Relaxed structures from a DFT study of a free-standing (101) film of 6 cation layers cut from tetragonal (P42/nmc) Hf0.5Zr0.5O2; indexed on a 3.6 × 3.6 × 5.2 Å cell, Hf and Zr in alternate planes, with 2 H2O taken up on each face per 45 Å² cell

They can include metastable forms, forms that only their symmetry keeps from distorting, and reference structures, such as a clean host or a free molecule. Many lattices were held, and may come from another functional. Learned potentials proposed many of the starting structures, and made any amorphous part.

A film (8 H, 12 Hf, 52 O and 12 Zr atoms), relaxed in r2SCAN+rVV10:
84
Lattice="7.1594 0 0 3.5797 6.2971 0 0 0 34" pbc="T T F"
H 1.79 2.321 6.982
H 5.373 2.324 6.982
O 1.786 1.441 7.368
O 5.369 1.444 7.365
H 3.569 0.07 7.617
H 7.152 0.071 7.619
O 3.575 6.178 8.567
O 7.158 6.179 8.565
O 5.366 3.638 8.973
O 8.944 3.637 8.974
Zr 1.785 1.351 9.369
Zr 5.365 1.351 9.367
Hf 3.575 4.372 9.669
Hf 7.155 4.374 9.671
O 3.576 2.152 10.068
O 7.154 2.15 10.075
O 5.367 5.794 10.443
O 8.943 5.794 10.443
O 3.576 4.291 11.662
O 7.155 4.292 11.664
O 1.787 1.636 11.989
O 5.362 1.636 11.992
Zr 5.365 5.653 12.502
Zr 8.945 5.654 12.502
Hf 3.575 2.429 12.599
Hf 7.155 2.426 12.592
O 3.574 0.18 13.129
O 7.155 0.184 13.119
O 5.363 3.779 13.442
O 8.949 3.779 13.441
O 3.576 2.302 14.629
O 7.158 2.303 14.623
O 5.358 5.925 14.933
O 8.949 5.926 14.933
Hf 3.573 0.436 15.538
Hf 7.153 0.448 15.543
Zr 5.364 3.628 15.491
Zr 8.939 3.626 15.49
O 3.572 4.467 16.112
O 7.152 4.48 16.08
O 1.783 1.751 16.403
O 5.375 1.752 16.401
O 3.582 0.287 17.579
O 7.162 0.289 17.588
O 5.374 3.906 17.894
O 8.929 3.902 17.893
Zr 5.358 1.612 18.45
Zr 1.779 1.615 18.455
Hf 3.57 4.715 18.478
Hf 7.152 4.733 18.518
O 3.57 2.466 19.021
O 7.146 2.439 19.083
O 5.395 6.035 19.362
O 8.94 6.03 19.355
O 3.596 4.554 20.529
O 7.186 4.558 20.562
O 1.816 1.915 20.874
O 5.309 1.891 20.865
Zr 5.332 5.909 21.396
Zr 8.922 5.925 21.392
Hf 3.568 2.742 21.498
Hf 7.134 2.664 21.489
O 7.134 0.484 21.82
O 3.547 0.398 22.103
O 5.374 4.024 22.322
O 9.021 4.066 22.351
O 7.229 2.521 23.521
O 3.639 2.543 23.577
O 5.226 6.217 23.869
O 8.982 6.286 23.924
Zr 5.3 3.963 24.338
Zr 8.908 3.97 24.337
Hf 3.486 0.633 24.408
Hf 7.115 0.761 24.795
O 7.124 4.805 24.901
O 3.533 4.692 25.085
O 1.709 2.119 25.429
O 5.706 2.315 25.547
H 1.981 1.937 26.341
H 5.135 1.945 26.252
O 3.725 0.835 26.414
O 7.164 0.473 26.76
H 4.012 0.116 26.981
H 3.674 5.849 27.018

A film (8 H, 12 Hf, 52 O and 12 Zr atoms), relaxed in r2SCAN+rVV10:
84
Lattice="7.1594 0 0 3.5797 6.2971 0 0 0 34.4" pbc="T T F"
H 1.818 0.897 7.002
H 5.09 1.951 7.339
O 1.798 1.65 7.599
O 5.268 1.205 7.915
H 3.916 0.095 8.144
H 6.804 0.063 8.07
O 6.894 6.038 8.833
O 3.674 6.158 8.906
O 8.99 3.66 9.333
O 5.403 3.575 9.443
Zr 1.823 1.316 9.553
Zr 5.434 1.42 9.959
Hf 3.62 4.369 10.041
Hf 7.225 4.374 10.037
O 3.549 2.106 10.443
O 7.268 2.145 10.486
O 5.295 5.832 10.82
O 8.885 5.798 10.801
O 3.541 4.284 12.031
O 7.138 4.307 12.043
O 5.388 1.683 12.285
O 1.808 1.611 12.507
Zr 8.948 5.628 12.89
Zr 5.373 5.689 12.858
Hf 3.596 2.437 12.989
Hf 7.189 2.445 12.979
O 3.616 0.19 13.507
O 7.13 0.185 13.493
O 5.339 3.788 13.817
O 8.927 3.79 13.831
O 3.574 2.312 15.016
O 7.144 2.311 15.007
O 5.364 5.941 15.304
O 8.954 5.925 15.329
Hf 3.579 0.443 15.923
Hf 7.159 0.455 15.925
Zr 5.364 3.636 15.86
Zr 8.941 3.636 15.891
O 3.579 4.476 16.497
O 7.149 4.487 16.464
O 1.776 1.759 16.788
O 5.367 1.762 16.784
O 3.577 0.295 17.964
O 7.159 0.298 17.971
O 5.375 3.912 18.285
O 8.93 3.914 18.268
Zr 1.779 1.62 18.841
Zr 5.358 1.623 18.831
Hf 3.572 4.725 18.862
Hf 7.152 4.741 18.902
O 3.567 2.475 19.405
O 7.148 2.449 19.467
O 5.391 6.043 19.747
O 8.937 6.04 19.738
O 3.593 4.564 20.913
O 7.184 4.567 20.946
O 5.308 1.901 21.247
O 1.815 1.922 21.257
Zr 5.331 5.918 21.783
Zr 8.921 5.934 21.774
Hf 7.133 2.674 21.872
Hf 3.567 2.751 21.879
O 7.132 0.493 22.204
O 3.546 0.408 22.486
O 5.371 4.032 22.705
O 9.017 4.073 22.734
O 7.224 2.531 23.905
O 3.637 2.551 23.959
O 5.225 6.226 24.248
O 8.981 6.294 24.306
Zr 5.299 3.97 24.721
Zr 8.907 3.98 24.72
Hf 3.486 0.642 24.79
Hf 7.115 0.77 25.175
O 7.122 4.814 25.285
O 3.533 4.7 25.466
O 1.707 2.127 25.809
O 5.703 2.32 25.929
H 5.134 1.951 26.636
H 1.98 1.943 26.72
O 3.721 0.842 26.796
O 7.167 0.481 27.139
H 3.997 0.12 27.364
H 3.674 5.857 27.398

A film (8 H, 12 Hf, 52 O and 12 Zr atoms), relaxed in r2SCAN+rVV10:
84
Lattice="7.1594 0 0 3.5797 6.2971 0 0 0 34.3" pbc="T T F"
H 1.839 0.901 6.987
H 5.103 1.952 7.324
O 1.821 1.654 7.584
O 5.285 1.208 7.902
H 3.937 0.099 8.128
H 6.822 0.069 8.054
O 6.911 6.039 8.812
O 3.694 6.165 8.89
O 9.015 3.664 9.313
O 5.425 3.579 9.426
Zr 1.847 1.319 9.537
Zr 5.46 1.424 9.945
Hf 3.644 4.376 10.022
Hf 7.251 4.378 10.017
O 3.572 2.109 10.43
O 7.292 2.151 10.468
O 5.312 5.835 10.801
O 8.903 5.802 10.781
O 3.557 4.289 12.012
O 7.159 4.311 12.022
O 5.412 1.685 12.265
O 1.831 1.612 12.488
Zr 5.396 5.69 12.84
Zr 8.972 5.626 12.873
Hf 3.62 2.44 12.963
Hf 7.213 2.449 12.96
O 3.64 0.193 13.49
O 7.153 0.188 13.473
O 5.358 3.789 13.793
O 8.939 3.789 13.813
O 3.589 2.317 14.99
O 7.152 2.314 14.989
O 5.39 5.941 15.278
O 8.979 5.921 15.298
Zr 5.398 3.626 15.839
Hf 3.608 0.448 15.88
Hf 7.184 0.452 15.899
Zr 8.972 3.635 15.877
O 7.178 4.492 16.449
O 3.612 4.476 16.464
O 1.782 1.753 16.758
O 5.37 1.752 16.758
O 3.582 0.306 17.931
O 7.135 0.29 17.944
O 5.414 3.883 18.238
O 8.963 3.923 18.245
Zr 1.847 1.583 18.813
Zr 5.392 1.604 18.816
Hf 3.631 4.717 18.826
Hf 7.174 4.752 18.851
O 7.208 2.424 19.435
O 3.611 2.484 19.386
O 5.374 6.017 19.69
O 8.876 6.032 19.745
O 6.995 4.528 20.898
O 3.616 4.612 20.866
O 1.888 1.789 21.163
O 5.384 1.917 21.246
Hf 7.282 2.666 21.69
Zr 5.416 5.856 21.791
Zr 9.046 5.899 21.783
Hf 3.595 2.752 21.854
O 7.211 0.512 22.381
O 3.66 0.283 22.477
O 8.974 3.992 22.511
O 5.075 4.059 22.813
O 7.202 2.72 23.72
O 3.18 2.357 23.827
O 9.169 5.959 24.194
O 5.32 6.227 24.347
Zr 9.003 3.838 24.64
Hf 7.154 0.948 24.708
Hf 3.754 0.553 24.775
Zr 5.434 3.887 24.789
O 5.355 1.92 25.334
O 7.204 4.771 25.309
O 3.609 4.225 25.651
O 8.335 2.291 25.919
H 1.927 1.839 26.408
H 3.557 5.38 26.49
O 7.051 0.094 26.748
O 3.163 0.919 26.696
H 3.822 1.395 27.21
H 0.63 0.348 27.313
